Relaxed structures from a DFT study of a kink in the B step (close-packed, with a triangular microfacet) on the (111) surface of Rh (Fm-3m); unreconstructed, from the vicinal (9 11 5) surface with kinks 6.7 Å apart and terraces 7.7 Å wide

They can include metastable forms, forms that only their symmetry keeps from distorting, and reference structures, such as a clean host or a free molecule. Many lattices were held, and may come from another functional.

A slab (19 Rh atoms), relaxed in PBEsol:
19
Lattice="2.6686 0 0 0 8.0059 0 0 0 23.3" pbc="T T F"
Rh 1.334 4.065 6.109
Rh 0 6.229 6.682
Rh 1.334 0.412 7.283
Rh 0 2.646 7.843
Rh 1.334 4.888 8.528
Rh 0 7.133 9.157
Rh 1.334 1.358 9.746
Rh 0 3.568 10.402
Rh 1.334 5.802 11.012
Rh 0 0 11.65
Rh 1.334 2.204 12.288
Rh 0 4.437 12.898
Rh 1.334 6.648 13.554
Rh 0 0.873 14.143
Rh 1.334 3.118 14.772
Rh 0 5.36 15.457
Rh 1.334 7.594 16.017
Rh 0 1.777 16.618
Rh 1.334 3.94 17.191

A slab (48 Rh atoms), relaxed in PBEsol:
48
Lattice="7.0605 0 0 2.5216 7.5984 0 0 0 23.8" pbc="T T F"
Rh 3.26 3.207 6.162
Rh 7.833 4.023 6.399
Rh 5.293 4.797 6.609
Rh 2.754 5.649 6.837
Rh 7.283 6.467 7.074
Rh 4.776 7.282 7.302
Rh 6.803 0.527 7.552
Rh 4.283 1.374 7.747
Rh 1.753 2.182 7.99
Rh 6.291 3.036 8.241
Rh 3.783 3.892 8.548
Rh 8.319 4.733 8.806
Rh 5.808 5.579 9.052
Rh 3.284 6.429 9.294
Rh 7.818 7.269 9.524
Rh 2.775 0.505 9.772
Rh 7.313 1.341 10.009
Rh 4.795 2.167 10.261
Rh 2.274 3.003 10.533
Rh 6.815 3.84 10.775
Rh 4.297 4.684 11.019
Rh 8.842 5.517 11.271
Rh 6.316 6.352 11.518
Rh 3.791 7.185 11.775
Rh 5.791 0.413 12.025
Rh 3.266 1.246 12.282
Rh 0.74 2.081 12.529
Rh 5.285 2.914 12.781
Rh 2.767 3.758 13.025
Rh 7.308 4.596 13.267
Rh 4.787 5.432 13.539
Rh 2.269 6.257 13.791
Rh 6.807 7.093 14.028
Rh 1.765 0.33 14.276
Rh 6.298 1.17 14.506
Rh 3.774 2.019 14.748
Rh 1.263 2.865 14.994
Rh 5.799 3.707 15.252
Rh 3.291 4.563 15.559
Rh 7.829 5.416 15.81
Rh 5.299 6.225 16.053
Rh 2.779 7.071 16.248
Rh 4.806 0.317 16.498
Rh 2.3 1.132 16.726
Rh 6.828 1.949 16.963
Rh 4.289 2.802 17.191
Rh 1.749 3.575 17.401
Rh 6.322 4.391 17.638

A slab (15 Rh atoms), relaxed in PBEsol:
15
Lattice="2.6686 0 0 0 8.0059 0 0 0 20.8" pbc="T T F"
Rh 1.334 0.497 6.128
Rh 0 2.669 6.688
Rh 1.334 4.867 7.283
Rh 0 7.09 7.856
Rh 1.334 1.341 8.543
Rh 0 3.576 9.157
Rh 1.334 5.788 9.779
Rh 0 0 10.4
Rh 1.334 2.218 11.021
Rh 0 4.429 11.643
Rh 1.334 6.665 12.257
Rh 0 0.915 12.944
Rh 1.334 3.139 13.517
Rh 0 5.337 14.112
Rh 1.334 7.509 14.672

A slab (36 Rh atoms), relaxed in PBEsol:
36
Lattice="7.0605 0 0 2.5216 7.5984 0 0 0 20.8" pbc="T T F"
Rh 6.801 0.629 6.165
Rh 4.315 1.445 6.402
Rh 1.769 2.227 6.606
Rh 6.291 3.087 6.833
Rh 3.76 3.895 7.068
Rh 8.315 4.707 7.301
Rh 5.806 5.561 7.57
Rh 3.281 6.403 7.759
Rh 7.809 7.213 7.998
Rh 2.769 0.468 8.24
Rh 7.316 1.316 8.538
Rh 4.79 2.166 8.805
Rh 2.273 3.002 9.053
Rh 6.806 3.851 9.302
Rh 4.276 4.689 9.538
Rh 8.824 5.521 9.791
Rh 6.303 6.362 10.024
Rh 3.783 7.184 10.268
Rh 5.799 0.415 10.532
Rh 3.279 1.237 10.776
Rh 0.759 2.078 11.009
Rh 5.306 2.91 11.262
Rh 2.776 3.748 11.498
Rh 7.309 4.597 11.747
Rh 4.792 5.432 11.995
Rh 2.266 6.282 12.262
Rh 6.813 7.13 12.56
Rh 1.774 0.386 12.802
Rh 6.302 1.195 13.041
Rh 3.776 2.037 13.23
Rh 1.267 2.892 13.499
Rh 5.822 3.704 13.732
Rh 3.292 4.511 13.967
Rh 7.813 5.371 14.194
Rh 5.267 6.154 14.398
Rh 2.781 6.969 14.635
